Relaxed point defects in BaMgO2 (P3121)

Each is one defect in a periodic cell, named by the atoms that it adds and removes. Nearby atoms may have rearranged, and its site needn't be the most stable one. Unless it was free, the lattice is the bulk crystal's, which may come from another functional.

One interstitial Na atom (Ba36Mg36NaO72, charge +1), relaxed in r2SCAN:
145
Lattice="11.8026 0 -6.7529 -5.9013 10.2214 -6.7529 5.9013 10.2214 6.7529" pbc="T T T"
O 6.391 12.416 -11.501
Ba 2.029 10.216 -11.265
O 6.393 8.045 -11.003
Mg 4.66 8.049 -10.145
Mg 7.608 13.174 -10.121
O 3.789 9.556 -9.299
O 6.716 14.661 -9.268
Ba 7.85 6.879 -9.002
Ba 4.949 12.001 -8.998
O 4.615 6.64 -8.747
O 7.594 11.746 -8.744
O 1.57 11.722 -8.598
Mg 5.474 5.125 -7.892
Mg -3.298 10.232 -7.866
Mg 2.633 10.228 -7.902
Mg 8.428 10.228 -7.874
Mg 5.487 15.347 -7.877
O 10.51 3.61 -6.97
O 7.596 8.716 -6.998
O 1.562 8.863 -6.998
O 4.65 13.827 -7.013
O 10.535 13.818 -7.017
Ba -1.152 8.217 -6.76
Ba 4.956 8.448 -6.757
Na 0.348 10.821 -6.754
Ba 2.011 13.706 -6.752
Ba 10.806 18.69 -6.754
Ba 7.827 3.351 -6.727
Ba 10.789 8.461 -6.742
Ba 7.855 13.576 -6.744
O 6.715 5.815 -6.498
O -1.959 10.888 -6.507
O 3.84 10.885 -6.494
O 9.685 10.916 -6.502
O 6.737 16.022 -6.502
Mg 10.542 2.171 -5.593
Mg 7.624 7.289 -5.623
Mg 1.669 7.377 -5.643
Mg 4.673 12.404 -5.628
Mg 10.57 12.401 -5.628
Mg -1.309 12.501 -5.608
Mg 7.612 17.51 -5.631
O 0.515 12.332 -4.91
O 3.416 7.407 -4.777
O 12.306 12.434 -4.769
O 3.427 17.532 -4.778
O 9.348 17.537 -4.774
O 6.349 2.2 -4.713
O -2.492 7.25 -4.72
O 9.343 7.308 -4.745
O 6.395 12.44 -4.745
Ba -0.896 5.094 -4.475
Ba 10.876 5.114 -4.48
Ba 5.004 5.159 -4.517
Ba -3.831 10.223 -4.505
Ba 7.958 10.238 -4.503
Ba 5.02 15.341 -4.507
Ba 10.902 15.33 -4.512
Ba 2.204 10.187 -4.403
O 3.395 2.992 -4.292
O 6.39 8.022 -4.251
O 3.429 13.131 -4.262
O 9.315 2.864 -4.187
O 12.286 8.042 -4.228
O 0.473 8.066 -4.235
O 9.35 13.137 -4.248
O -2.463 13.18 -4.215
O 6.39 18.221 -4.24
Mg 1.684 2.954 -3.372
Mg -1.255 8.052 -3.369
Mg 4.668 8.056 -3.367
Mg 10.555 8.056 -3.364
Mg 1.672 13.126 -3.439
Mg 7.623 13.173 -3.372
Mg 13.512 13.172 -3.371
Mg 4.648 18.26 -3.393
Mg 7.579 2.9 -3.315
O 0.772 14.611 -2.565
O 0.793 4.421 -2.474
O 6.706 4.427 -2.499
O -2.157 9.537 -2.52
O 3.826 9.546 -2.454
O 9.664 9.548 -2.504
O 6.75 14.675 -2.513
O 12.619 14.662 -2.517
O 3.803 19.766 -2.521
Ba 4.766 1.887 -2.352
Ba 7.835 6.904 -2.251
Ba 10.797 11.998 -2.253
Ba 1.903 17.082 -2.286
Ba 1.919 6.88 -2.244
Ba 13.746 6.894 -2.247
Ba -1.016 11.976 -2.243
Ba 4.909 12.014 -2.239
Ba 7.839 17.13 -2.248
O 1.751 1.538 -1.974
O -1.279 6.634 -1.985
O 4.603 6.625 -2.013
O 10.514 6.628 -1.98
O 1.675 11.712 -2.039
O 7.582 11.763 -1.978
O 13.482 11.755 -1.977
O 4.576 16.787 -2.043
O -1.262 16.86 -2.005
Mg -0.46 5.127 -1.1
Mg 5.452 5.13 -1.129
Mg 2.524 10.234 -1.103
Mg 8.423 10.243 -1.12
Mg 14.326 10.236 -1.116
Mg -0.437 15.325 -1.148
Mg 5.478 15.321 -1.148
O 4.553 3.648 -0.266
O 1.669 8.717 -0.263
O 7.562 8.736 -0.263
O 10.531 13.839 -0.268
O 13.477 8.726 -0.247
O 4.651 13.825 -0.245
O 1.763 18.931 -0.237
Ba 1.882 3.393 0.01
Ba 4.883 8.473 -0.004
Ba 10.79 8.468 0
Ba 1.947 13.565 -0.021
Ba 7.838 13.598 0.005
O 0.821 16.02 0.226
O 6.678 16.112 0.227
O 0.794 5.817 0.275
O 6.694 5.832 0.252
O 3.75 10.933 0.273
O 9.664 10.924 0.271
O 15.571 10.909 0.273
Mg 1.69 7.308 1.134
Mg 7.595 7.315 1.113
Mg 4.653 12.404 1.143
Mg 10.543 12.427 1.11
Mg 1.686 17.493 1.137
O 3.424 7.347 2.001
O 6.382 12.423 2.012
Ba 4.964 5.181 2.243
Ba 2.047 10.233 2.269
Ba 7.944 10.229 2.252
O 6.38 8.042 2.506
O 3.449 13.149 2.532
Mg 4.65 8.079 3.378
O 3.782 9.562 4.261
Ba 4.894 12.001 4.526

One interstitial Al atom (AlBa18Mg18O36, charge +3), loosely relaxed in r2SCAN:
73
Lattice="8.852 5.1107 0 0 10.2214 0 0 0 13.5059" pbc="T T T"
O 0.898 5.833 0.206
O 6.529 6.117 0.256
O 4.312 10.592 0.439
Mg 1.661 7.343 1.124
Mg 7.387 7.651 1.124
Al 5.925 10.181 1.127
Mg 4.632 12.422 1.124
O 6.374 11.784 1.816
O 0.289 2.516 1.996
O 3.35 7.252 2.044
Ba 4.838 5.104 2.294
O 6.086 8.808 2.278
Ba 1.943 10.243 2.301
O 3.394 2.79 2.463
O 0.396 8.008 2.464
Ba 8.556 10.29 2.467
Mg 4.564 8.161 3.316
Mg 1.713 2.894 3.436
Mg 7.558 13.03 3.364
O 6.565 4.279 4.074
O 3.586 9.516 4.228
O 1.08 4.426 4.435
Ba 7.787 6.844 4.545
O 4.817 6.685 4.614
Ba 2.03 6.958 4.623
Ba 4.895 11.873 4.58
O 1.541 1.432 4.714
O 7.636 11.644 4.734
Mg 5.471 5.069 5.558
Mg 2.44 10.224 5.652
Mg 8.499 10.191 5.705
O 4.629 3.582 6.471
O 1.619 8.718 6.512
O 7.636 8.652 6.497
Ba 4.936 8.474 6.735
Ba 1.944 3.313 6.815
Ba 7.829 13.524 6.762
O 6.778 5.763 6.893
O 3.765 10.919 6.964
O 0.804 5.774 7.114
Mg 7.636 7.218 7.876
Mg 1.688 7.298 7.878
Mg 4.646 12.396 7.878
O 3.451 7.306 8.638
O 6.366 12.419 8.79
O 0.472 2.122 8.861
Ba 5.015 5.086 8.94
Ba 2.083 10.207 8.992
Ba 7.91 10.19 9.018
O 0.493 8.073 9.24
O 3.437 2.895 9.286
O 6.395 7.937 9.254
Mg 4.631 7.958 10.047
Mg 7.63 13.222 10.102
Mg 1.728 2.907 10.197
O 6.841 4.493 11.041
O 3.805 9.43 11.021
O 0.654 4.28 11.141
Ba 1.805 6.831 11.125
Ba 7.883 6.902 11.208
Ba 4.978 11.919 11.177
O 4.48 6.391 11.32
O 7.672 11.875 11.527
O 1.864 1.565 11.682
Mg 5.49 5.076 12.32
Mg 2.644 10.191 12.39
Mg 8.357 10.351 12.439
O 4.743 3.565 13.29
Ba 4.522 7.954 13.287
O 1.729 8.766 13.287
Ba 2.017 3.475 13.46
O 7.034 9.36 13.478
Ba 7.867 13.661 13.455

One interstitial Al atom (AlBa18Mg18O36, charge +1), loosely relaxed in r2SCAN:
73
Lattice="8.852 5.1107 0 0 10.2214 0 0 0 13.5059" pbc="T T T"
O 0.747 5.847 0.231
O 6.663 5.728 0.268
O 3.985 11.005 0.473
Al 5.78 10.96 0.695
Mg 7.641 7.19 1.125
Mg 1.685 7.284 1.129
Mg 4.306 2.596 1.218
O 6.137 12.287 1.852
O 0.496 2.186 2.069
O 3.384 7.35 2.062
Ba 5.016 5.258 2.34
Ba 8.196 10.047 2.357
Ba 1.985 10.147 2.352
O 0.388 7.982 2.458
O 6.396 7.954 2.483
O 3.392 3.181 2.726
Mg 7.516 13.061 3.311
Mg 4.676 8.107 3.388
Mg 1.681 2.902 3.486
O 6.666 4.332 4.204
O 3.763 9.557 4.258
O 0.841 4.384 4.378
Ba 1.974 6.85 4.534
Ba 7.823 6.832 4.553
Ba 4.841 11.993 4.563
O 7.524 11.63 4.659
O 1.644 1.452 4.799
O 4.673 6.646 4.755
Mg 5.463 5.089 5.618
Mg 2.525 10.202 5.67
Mg 8.387 10.211 5.675
O 4.577 3.617 6.485
O 1.677 8.671 6.459
O 7.574 8.671 6.511
Ba 7.855 13.541 6.705
Ba 1.907 3.352 6.797
Ba 4.911 8.461 6.769
O 0.754 5.827 7.047
O 6.746 5.757 6.977
O 3.782 10.901 7.025
Mg 7.618 7.242 7.88
Mg 1.687 7.309 7.883
Mg 4.642 12.424 7.856
O 6.383 12.434 8.696
O 0.49 2.148 8.779
O 3.417 7.356 8.757
Ba 4.99 5.14 8.969
Ba 2.113 10.216 9.047
Ba 7.911 10.189 9.033
O 3.426 2.942 9.234
O 6.386 7.965 9.249
O 0.506 8.122 9.24
Mg 7.618 13.178 10.045
Mg 1.714 2.932 10.137
Mg 4.667 8.034 10.136
O 0.782 4.401 11.009
O 6.694 4.362 11.002
O 3.921 9.546 11.097
Ba 4.92 12.08 11.148
Ba 1.865 6.818 11.212
Ba 7.884 6.79 11.181
O 4.603 6.544 11.44
O 7.671 11.76 11.391
O 1.813 1.498 11.539
Mg 5.445 5.061 12.347
Mg 2.677 10.238 12.443
Mg 8.254 10.209 12.414
O 4.416 3.685 13.182
O 7.809 8.443 13.16
O 1.784 8.753 13.299
Ba 1.732 3.396 13.411
Ba 7.945 13.586 13.38
Ba 4.899 8.126 13.454

One interstitial Al atom (AlBa18Mg18O36, charge -1), relaxed in r2SCAN:
73
Lattice="8.852 5.1107 0 0 10.2214 0 0 0 13.5059" pbc="T T T"
O 6.704 5.702 0.194
O 0.753 5.851 0.209
O 3.809 11.2 0.356
Mg 4.326 2.732 1.122
Mg 7.715 7.081 1.126
Mg 1.697 7.286 1.125
Al 5.539 10.834 1.13
O 6.098 12.52 1.897
O 3.409 7.39 2.043
O 0.559 2.142 2.06
Ba 8.141 10 2.327
Ba 2.13 10.146 2.313
Ba 5.078 5.311 2.363
O 0.4 7.96 2.468
O 6.51 7.65 2.551
O 3.389 3.253 2.663
Mg 4.776 8.262 3.278
Mg 7.513 13.075 3.317
Mg 1.708 2.934 3.451
O 6.727 4.347 4.273
O 0.86 4.395 4.37
O 3.683 9.41 4.421
Ba 2.039 6.92 4.495
Ba 4.812 11.932 4.46
Ba 7.895 6.775 4.563
O 4.691 6.645 4.746
O 7.506 11.637 4.673
O 1.746 1.502 4.792
Mg 5.467 5.094 5.628
Mg 2.493 10.212 5.722
Mg 8.411 10.222 5.651
O 4.591 3.61 6.499
O 1.568 8.724 6.496
O 7.588 8.682 6.496
Ba 4.921 8.453 6.713
Ba 7.81 13.517 6.688
Ba 1.94 3.374 6.774
O 0.764 5.83 7.048
O 6.731 5.766 7.014
O 3.764 10.886 7.072
Mg 1.671 7.33 7.877
Mg 7.61 7.265 7.877
Mg 4.642 12.405 7.876
O 0.495 2.165 8.742
O 3.424 7.362 8.701
O 6.396 12.408 8.683
Ba 4.973 5.121 8.981
Ba 7.931 10.191 9.041
Ba 2.101 10.22 9.067
O 3.434 2.939 9.253
O 6.397 7.998 9.259
O 0.518 8.114 9.263
Mg 7.617 13.165 10.035
Mg 1.713 2.922 10.127
Mg 4.649 8.046 10.099
O 6.685 4.348 10.965
O 0.757 4.369 11.008
O 3.87 9.531 11.083
Ba 7.891 6.767 11.185
Ba 1.846 6.806 11.263
O 7.711 11.733 11.337
Ba 4.967 12.009 11.293
O 4.614 6.559 11.377
O 1.73 1.459 11.486
Mg 5.457 5.097 12.3
Mg 2.627 10.247 12.441
Mg 8.172 10.213 12.472
O 4.345 3.789 13.077
O 7.831 8.404 13.202
O 1.752 8.744 13.288
Ba 1.716 3.366 13.398
Ba 5.001 8.168 13.423
Ba 7.852 13.451 13.443

One interstitial Al atom (AlBa18Mg18O36, atomic moments summing to 0.3 μB), relaxed in r2SCAN:
73
Lattice="8.852 5.1107 0 0 10.2214 0 0 0 13.5059" pbc="T T T"
O 6.701 5.716 0.206
O 0.75 5.851 0.212
O 3.846 11.172 0.403
Mg 4.324 2.741 1.122
Mg 7.691 7.123 1.125
Mg 1.697 7.286 1.124
Al 5.526 10.846 1.141
O 6.105 12.471 1.851
O 0.55 2.161 2.043
O 3.412 7.391 2.038
Ba 8.181 10.012 2.318
Ba 2.071 10.141 2.343
Ba 5.081 5.304 2.36
O 0.396 7.963 2.461
O 6.488 7.705 2.555
O 3.401 3.251 2.672
Mg 4.747 8.182 3.335
Mg 7.511 13.062 3.309
Mg 1.711 2.928 3.45
O 6.705 4.332 4.252
O 0.853 4.387 4.362
O 3.717 9.455 4.374
Ba 2.01 6.894 4.513
Ba 4.803 11.964 4.507
Ba 7.884 6.788 4.574
O 4.674 6.638 4.749
O 7.495 11.621 4.653
O 1.73 1.487 4.779
Mg 5.465 5.091 5.627
Mg 8.4 10.213 5.646
Mg 2.503 10.207 5.708
O 4.591 3.604 6.494
O 1.597 8.708 6.485
O 7.59 8.677 6.502
Ba 4.928 8.461 6.728
Ba 7.822 13.518 6.69
Ba 1.926 3.364 6.777
O 0.763 5.83 7.031
O 6.737 5.76 7.002
O 3.763 10.891 7.063
Mg 1.677 7.318 7.878
Mg 7.615 7.256 7.877
Mg 4.641 12.406 7.877
O 3.424 7.366 8.718
O 6.392 12.409 8.693
O 0.497 2.157 8.754
Ba 4.985 5.127 8.977
Ba 7.922 10.189 9.023
Ba 2.092 10.208 9.064
O 3.439 2.937 9.258
O 6.398 7.994 9.251
O 0.515 8.078 9.274
Mg 1.716 2.923 10.127
Mg 4.662 8.053 10.104
Mg 7.615 13.153 10.05
O 0.771 4.383 11.003
O 6.706 4.357 10.976
O 3.891 9.535 11.103
Ba 1.885 6.818 11.245
Ba 7.885 6.787 11.179
Ba 4.94 12.038 11.249
O 4.627 6.563 11.384
O 7.651 11.726 11.387
O 1.752 1.471 11.504
Mg 5.463 5.093 12.301
Mg 2.637 10.246 12.449
Mg 8.255 10.198 12.415
O 4.343 3.784 13.071
O 7.79 8.456 13.199
O 1.754 8.75 13.294
Ba 1.724 3.363 13.397
Ba 4.962 8.136 13.431
Ba 7.886 13.499 13.415

One interstitial Al atom (AlBa18Mg18O36, charge +2, atomic moments summing to 0.3 μB), relaxed in r2SCAN:
73
Lattice="8.852 5.1107 0 0 10.2214 0 0 0 13.5059" pbc="T T T"
O 0.892 5.772 0.236
O 6.373 6.076 0.304
O 4.288 10.575 0.472
Mg 1.655 7.305 1.119
Mg 7.458 7.559 1.064
Al 5.915 10.163 1.141
Mg 4.617 12.407 1.13
O 6.351 11.772 1.85
O 3.328 7.263 2.07
O 0.236 2.567 2.183
Ba 4.785 5.104 2.29
O 6.092 8.785 2.28
Ba 1.91 10.253 2.297
O 0.385 8.012 2.444
O 3.379 2.767 2.478
Ba 8.542 10.258 2.49
Mg 4.568 8.165 3.314
Mg 7.557 13.032 3.356
Mg 1.723 2.922 3.489
O 6.574 4.293 4.061
O 3.601 9.523 4.246
O 1.133 4.487 4.469
Ba 7.782 6.856 4.515
O 4.813 6.693 4.623
Ba 2.026 6.991 4.603
Ba 4.9 11.873 4.564
O 7.646 11.664 4.747
O 1.555 1.46 4.765
Mg 5.483 5.078 5.546
Mg 2.454 10.237 5.668
Mg 8.517 10.217 5.719
O 4.651 3.58 6.442
O 1.618 8.733 6.514
O 7.636 8.671 6.476
Ba 4.939 8.47 6.733
Ba 1.964 3.349 6.815
Ba 7.836 13.539 6.765
O 6.779 5.773 6.895
O 3.793 10.92 6.974
O 0.787 5.796 7.154
Mg 7.644 7.239 7.857
Mg 1.686 7.324 7.889
Mg 4.666 12.416 7.862
O 3.456 7.318 8.625
O 0.488 2.151 8.829
O 6.379 12.427 8.782
Ba 5.027 5.104 8.937
Ba 2.117 10.224 9.01
Ba 7.901 10.186 9.038
O 3.454 2.963 9.228
O 6.391 7.961 9.227
O 0.502 8.115 9.256
Mg 4.635 7.961 10.045
Mg 7.632 13.219 10.11
Mg 1.754 2.945 10.153
O 3.82 9.423 11.026
O 0.656 4.271 11.134
O 6.81 4.473 11.052
Ba 1.817 6.81 11.146
Ba 7.923 6.844 11.17
Ba 4.952 11.925 11.181
O 4.484 6.386 11.288
O 2.014 1.557 11.521
O 7.699 11.864 11.516
Mg 5.436 5.055 12.324
Mg 2.603 10.171 12.378
Mg 8.35 10.333 12.453
O 1.759 8.669 13.234
O 4.71 3.51 13.262
Ba 4.515 7.945 13.285
Ba 1.948 3.378 13.457
O 7.012 9.356 13.477
Ba 7.878 13.717 13.456

One interstitial S atom (Ba18Mg18O36S, charge -2), relaxed in r2SCAN:
73
Lattice="8.852 5.1107 0 0 10.2214 0 0 0 13.5059" pbc="T T T"
Ba 1.859 3.222 0.001
Ba 4.812 8.336 0.001
Ba 7.748 13.414 0.001
O 0.739 5.739 0.285
O 3.802 10.835 0.295
O 6.193 5.973 0.354
Mg 1.711 7.198 1.138
Mg 7.575 7.22 1.076
Mg 4.623 12.355 1.125
O 6.324 12.419 2.057
O 0.323 2.577 2.224
O 3.358 7.24 2.167
Ba 4.923 5.082 2.303
Ba 7.962 10.133 2.281
Ba 2.059 10.226 2.29
O 3.402 2.837 2.515
O 0.476 7.98 2.489
O 6.346 8.042 2.539
Mg 4.651 8.034 3.421
Mg 7.61 13.149 3.366
Mg 1.724 3.011 3.452
O 6.782 4.448 4.244
O 3.809 9.528 4.335
O 0.97 4.53 4.383
Ba 1.941 6.942 4.511
Ba 7.842 6.91 4.45
Ba 4.911 11.967 4.477
O 1.699 1.542 4.793
O 4.642 6.631 4.825
O 7.592 11.75 4.781
Mg 5.524 5.122 5.621
Mg 2.531 10.258 5.671
Mg 8.455 10.263 5.662
O 4.669 3.583 6.405
O 7.574 8.734 6.45
O 1.638 8.753 6.49
Ba 1.969 3.413 6.753
Ba 4.894 8.48 6.753
Ba 7.843 13.587 6.752
O 6.76 5.796 7.016
O 0.766 5.836 7.099
O 3.774 10.927 7.055
Mg 7.616 7.323 7.834
Mg 4.659 12.454 7.843
Mg 1.671 7.346 7.885
O 0.484 2.243 8.714
O 3.421 7.336 8.68
O 6.378 12.452 8.724
Ba 5.039 5.152 8.994
Ba 7.907 10.238 9.028
O 3.436 3.106 9.122
Ba 2.06 10.248 9.055
O 6.345 8.065 9.169
O 0.46 8.098 9.262
Mg 1.744 3 10.054
Mg 4.631 8.045 10.083
Mg 7.581 13.166 10.139
O 0.755 4.365 10.992
O 6.672 4.403 11.016
O 3.79 9.516 10.968
Ba 1.938 6.806 11.202
Ba 7.821 6.899 11.214
Ba 4.793 11.965 11.224
O 2.072 1.57 11.281
O 4.591 6.529 11.338
O 7.59 11.686 11.448
Mg 5.378 5.081 12.369
Mg 2.464 10.171 12.429
Mg 8.386 10.181 12.38
O 4.597 3.511 13.22
O 2.072 8.351 13.151
O 7.48 8.711 13.211
S 0.331 0.577 13.504

One interstitial S atom (Ba18Mg18O36S), loosely relaxed in r2SCAN:
73
Lattice="8.852 5.1107 0 0 10.2214 0 0 0 13.5059" pbc="T T T"
Ba 4.892 8.601 0.015
O 0.842 5.803 0.139
O 6.998 5.784 0.2
O 3.65 10.96 0.196
Mg 1.711 7.285 1.07
Mg 7.616 7.481 1.158
Mg 4.632 12.327 1.165
S 7.19 5.181 1.864
O 3.437 7.358 1.92
O 0.508 2.484 1.958
O 6.36 12.156 1.987
Ba 1.87 10.238 2.212
Ba 8.128 10.257 2.289
O 6.338 8.303 2.445
Ba 4.416 5.013 2.481
O 0.489 7.835 2.494
O 3.404 2.67 2.607
Mg 4.626 8.102 3.32
Mg 7.551 13.131 3.272
Mg 1.68 2.888 3.449
O 3.621 9.49 4.229
O 6.685 4.336 4.291
O 0.983 4.464 4.332
Ba 7.704 6.886 4.443
Ba 4.966 11.827 4.497
Ba 1.891 6.987 4.555
O 4.633 6.626 4.701
O 7.642 11.733 4.741
O 1.48 1.448 4.782
Mg 5.439 5.093 5.623
Mg 2.451 10.232 5.629
Mg 8.456 10.225 5.635
O 4.575 3.585 6.458
O 7.519 8.737 6.456
O 1.669 8.72 6.571
Ba 1.923 3.337 6.726
Ba 7.831 13.574 6.703
Ba 4.833 8.429 6.761
O 6.665 5.804 6.995
O 3.754 10.899 6.977
O 0.798 5.797 7.053
Mg 7.582 7.294 7.823
Mg 4.632 12.395 7.842
Mg 1.677 7.272 7.931
O 0.451 2.175 8.708
O 6.369 12.442 8.694
O 3.425 7.26 8.789
Ba 5.004 5.088 9.003
Ba 2.029 10.209 8.983
Ba 7.906 10.206 8.98
O 3.429 2.901 9.242
O 6.364 7.993 9.228
O 0.482 8.022 9.319
Mg 1.679 2.921 10.065
Mg 7.574 13.112 10.107
Mg 4.665 8.031 10.152
O 0.838 4.415 10.932
O 6.673 4.338 11.046
O 3.758 9.53 10.983
Ba 1.978 6.845 11.25
Ba 7.837 6.834 11.189
Ba 4.833 11.997 11.248
O 1.65 1.495 11.442
O 7.484 11.605 11.411
O 4.712 6.643 11.587
Mg 2.457 10.199 12.331
Mg 8.425 10.164 12.298
Mg 5.484 5.085 12.433
O 7.558 8.663 13.119
O 1.605 8.706 13.207
Ba 1.939 3.29 13.427
O 4.63 3.643 13.381
Ba 7.824 13.296 13.416

One interstitial S atom (Ba18Mg18O36S, charge +2), loosely relaxed in r2SCAN:
73
Lattice="8.852 5.1107 0 0 10.2214 0 0 0 13.5059" pbc="T T T"
Ba 2.271 3.93 0.009
Ba 4.766 8.243 0.003
Ba 7.863 13.604 0.005
O 6.46 5.877 0.307
O 3.988 10.785 0.28
O 0.662 5.877 0.365
Mg 7.44 7.368 1.002
Mg 4.711 12.378 1.09
Mg 1.675 7.299 1.19
O 0.627 2.1 1.297
O 6.395 12.548 2.037
O 3.421 7.262 2.09
Ba 2.303 10.119 2.312
Ba 7.763 10.279 2.256
O 3.421 2.933 2.392
Ba 5.099 5.068 2.367
O 0.518 8.155 2.54
O 6.498 7.93 2.597
Mg 1.803 2.937 3.368
Mg 4.73 7.989 3.434
Mg 7.656 13.207 3.422
O 0.735 4.321 4.11
O 3.936 9.549 4.277
O 6.71 4.389 4.369
Ba 1.958 6.816 4.486
O 1.689 1.441 4.592
Ba 7.839 6.821 4.617
Ba 4.946 12.055 4.553
O 7.597 11.709 4.742
O 4.641 6.604 4.818
Mg 2.559 10.199 5.568
Mg 8.436 10.173 5.575
Mg 5.442 5.11 5.727
O 1.68 8.706 6.426
O 7.655 8.674 6.525
O 4.536 3.62 6.574
Ba 1.898 3.276 6.761
Ba 4.904 8.487 6.756
Ba 7.839 13.566 6.753
O 0.876 5.734 6.936
O 3.697 10.961 6.986
O 6.713 5.801 7.087
Mg 1.716 7.26 7.787
Mg 7.567 7.309 7.945
Mg 4.602 12.388 7.936
O 3.409 7.312 8.698
O 6.353 12.429 8.766
O 0.416 2.174 8.923
Ba 2.001 10.19 8.895
Ba 4.931 5.093 9.024
Ba 7.973 10.301 8.963
O 0.457 7.997 9.145
O 6.311 8.176 9.23
O 3.382 2.789 9.4
Mg 4.566 8.089 10.078
Mg 7.618 13.225 10.089
Mg 1.653 3.016 10.154
O 3.632 9.59 10.913
O 6.812 4.517 10.972
O 0.843 4.422 11.123
Ba 1.854 6.939 11.15
Ba 7.613 7.048 11.193
Ba 5.033 11.859 11.254
O 4.594 6.59 11.42
O 7.68 11.805 11.476
O 1.523 1.592 12.204
Mg 5.492 5.093 12.321
Mg 8.374 10.262 12.423
Mg 2.675 10.123 12.508
O 4.762 3.51 13.151
O 1.875 8.528 13.203
O 7.357 8.835 13.23
S 0.643 1.101 13.501

One interstitial S atom (Ba18Mg18O36S, charge +4), loosely relaxed in r2SCAN:
73
Lattice="8.852 5.1107 0 0 10.2214 0 0 0 13.5059" pbc="T T T"
Ba 5.022 8.28 0.019
Ba 7.609 13.445 0.027
Ba 2.058 3.754 0.089
O 0.769 6.051 0.213
O 6.496 5.826 0.278
O 4.086 10.706 0.434
O 0.6 1.357 0.785
Mg 7.548 7.204 1.062
Mg 4.647 12.391 1.141
Mg 1.651 7.232 1.385
O 3.451 7.461 1.963
O 6.327 12.546 2.09
Ba 7.745 10.278 2.299
O 3.294 2.911 2.375
Ba 5.052 5.082 2.373
Ba 2.326 10.182 2.45
O 6.556 7.88 2.587
O 0.5 8.183 2.551
Mg 4.754 8.019 3.414
Mg 7.638 13.223 3.437
Mg 1.949 3.075 3.666
O 0.74 4.436 4.092
O 3.946 9.532 4.335
O 6.695 4.409 4.355
Ba 1.955 6.896 4.607
Ba 4.996 12.008 4.612
O 1.72 1.495 4.714
O 4.596 6.577 4.729
Ba 7.862 6.801 4.667
O 7.601 11.735 4.756
Mg 8.44 10.208 5.594
Mg 5.408 5.112 5.689
Mg 2.594 10.227 5.651
O 4.503 3.623 6.54
O 7.686 8.685 6.526
O 1.677 8.751 6.495
Ba 4.92 8.455 6.747
Ba 7.844 13.613 6.765
Ba 1.88 3.321 6.892
O 0.87 5.773 6.956
O 6.67 5.831 7.047
O 3.778 10.908 7.042
Mg 1.698 7.285 7.834
Mg 7.569 7.306 7.918
Mg 4.624 12.4 7.9
O 3.387 7.29 8.741
O 6.358 12.488 8.767
Ba 2.038 10.196 8.927
Ba 7.922 10.322 8.93
O 0.382 2.136 8.951
Ba 4.915 5.097 8.976
O 0.489 8.015 9.22
O 6.301 8.162 9.192
O 3.357 2.802 9.335
Mg 1.641 3.014 10.123
Mg 4.58 8.073 10.06
Mg 7.639 13.247 10.099
O 3.764 9.575 10.939
O 6.683 4.446 10.998
O 0.896 4.435 11.108
Ba 1.888 6.902 11.147
Ba 7.508 7.022 11.104
Ba 5.066 12.025 11.126
O 7.639 11.755 11.45
O 4.608 6.64 11.453
O 1.561 1.382 12.021
Mg 5.392 5.086 12.346
Mg 8.421 10.257 12.392
Mg 3.031 10.304 12.463
S 0.59 0.591 12.969
O 4.612 3.499 13.17
O 1.375 9.497 13.215
O 7.685 8.736 13.364

One interstitial S atom (Ba18Mg18O36S, charge -1, atomic moments summing to 0.8 μB), loosely relaxed in r2SCAN:
73
Lattice="8.852 5.1107 0 0 10.2214 0 0 0 13.5059" pbc="T T T"
O 0.8 5.844 0.122
O 6.531 6.045 0.112
O 3.729 10.917 0.206
Mg 1.716 7.254 1.11
Mg 7.622 7.398 1.142
Mg 4.65 12.351 1.133
O 0.544 2.693 1.884
S 7.946 5.125 1.977
O 3.463 7.301 1.955
O 6.381 12.281 1.956
Ba 2.073 10.228 2.223
Ba 4.976 5.077 2.282
Ba 8.07 10.233 2.283
O 3.474 2.85 2.55
O 6.374 8.155 2.513
O 0.548 7.718 2.599
Mg 7.584 13.148 3.307
Mg 1.721 2.969 3.383
Mg 4.646 8.063 3.351
O 3.722 9.5 4.259
O 6.522 4.161 4.436
O 0.899 4.414 4.378
Ba 7.75 6.861 4.492
Ba 4.926 11.997 4.526
Ba 1.958 6.858 4.551
O 1.586 1.475 4.701
O 4.672 6.632 4.735
O 7.562 11.683 4.745
Mg 2.467 10.222 5.598
Mg 5.375 5.09 5.681
Mg 8.405 10.215 5.651
O 1.624 8.725 6.504
O 7.528 8.714 6.522
O 4.447 3.654 6.575
Ba 1.855 3.311 6.734
Ba 4.85 8.475 6.73
Ba 7.801 13.551 6.688
O 6.649 5.788 7.029
O 3.704 10.917 6.99
O 0.767 5.797 7.055
Mg 1.647 7.297 7.882
Mg 7.544 7.269 7.887
Mg 4.577 12.399 7.878
O 0.432 2.154 8.735
O 3.401 7.313 8.698
O 6.341 12.406 8.666
Ba 4.923 5.091 8.996
Ba 2.003 10.207 8.984
Ba 7.896 10.197 8.987
O 3.405 2.855 9.313
O 0.45 8.045 9.272
O 6.342 8.005 9.275
Mg 1.652 2.889 10.112
Mg 4.6 8.016 10.108
Mg 7.54 13.127 10.058
O 0.807 4.405 10.94
O 6.665 4.365 10.984
O 3.714 9.503 10.973
Ba 1.892 6.877 11.234
Ba 7.802 6.848 11.265
Ba 4.844 11.936 11.252
O 4.527 6.554 11.45
O 7.508 11.628 11.365
O 1.611 1.473 11.496
Mg 5.407 5.075 12.335
Mg 8.396 10.184 12.306
Mg 2.47 10.194 12.369
O 1.66 8.677 13.241
O 7.512 8.726 13.161
O 4.666 3.563 13.265
Ba 1.97 3.389 13.433
Ba 7.799 13.363 13.396
Ba 4.892 8.434 13.484
